Relaxed structures from a DFT study of the aqueous cleavage of the Si-H bond of SiH(SiH3)2-H (a cluster model of silicon) by OH⁻; 1 further explicit water

They can include metastable forms and fragments. Learned potentials proposed many of the starting structures.

The reactants' complex (11 H, 2 O and 3 Si atoms, charge -1, singlet), relaxed in B3LYP-D4 in a continuum of water:
16
pbc="F F F"
Si -1.917 0.39 0.204
Si -0.452 -0.817 -1.175
Si 1.019 0.653 -2.263
H 0.312 -1.818 -0.386
O 0.369 -1.452 2.815
O 1.896 0.259 1.723
H -1.155 1.261 1.137
H -2.78 1.259 -0.641
H -2.795 -0.51 0.997
H -1.245 -1.551 -2.201
H 2.029 -0.087 -3.067
H 1.734 1.503 -1.277
H 0.254 1.542 -3.178
H 0.155 -1.182 3.719
H 1.327 0.973 1.404
H 1.249 -0.422 2.187

The products' complex (11 H, 2 O and 3 Si atoms, charge -1, singlet), relaxed in B3LYP-D4 in a continuum of water:
16
pbc="F F F"
Si 1.839 -0.55 0.118
Si 0.152 1.09 0.382
Si -0.466 1.71 -1.816
H -1.894 -1.57 -0.555
O -0.921 -1.746 2.406
O -1.076 0.608 1.295
H 1.325 -1.785 -0.543
H 2.441 -0.979 1.415
H 2.96 -0.046 -0.73
H 0.883 2.296 0.914
H -1.021 0.563 -2.591
H 0.701 2.228 -2.592
H -1.507 2.78 -1.84
H -0.34 -1.638 3.172
H -0.97 -0.824 1.985
H -2.105 -2.135 -1.02

An intermediate (11 H, 2 O and 3 Si atoms, charge -1, singlet), relaxed in B3LYP-D4 in a continuum of water:
16
pbc="F F F"
Si 0.374 -0.108 -1.625
Si -0.649 -0.014 0.483
Si -0.642 2.537 0.226
H 0.194 0.196 1.701
O -0.667 -1.798 0.85
O 1.828 -2.818 0.811
H 0.617 -1.462 -2.216
H 1.709 0.56 -1.575
H -0.428 0.644 -2.636
H -2.143 0.105 0.53
H -1.203 3.216 1.456
H 0.669 3.27 0.054
H -1.484 3.149 -0.869
H -1.238 -2.31 0.255
H 0.9 -2.457 0.843
H 2.164 -2.71 1.713
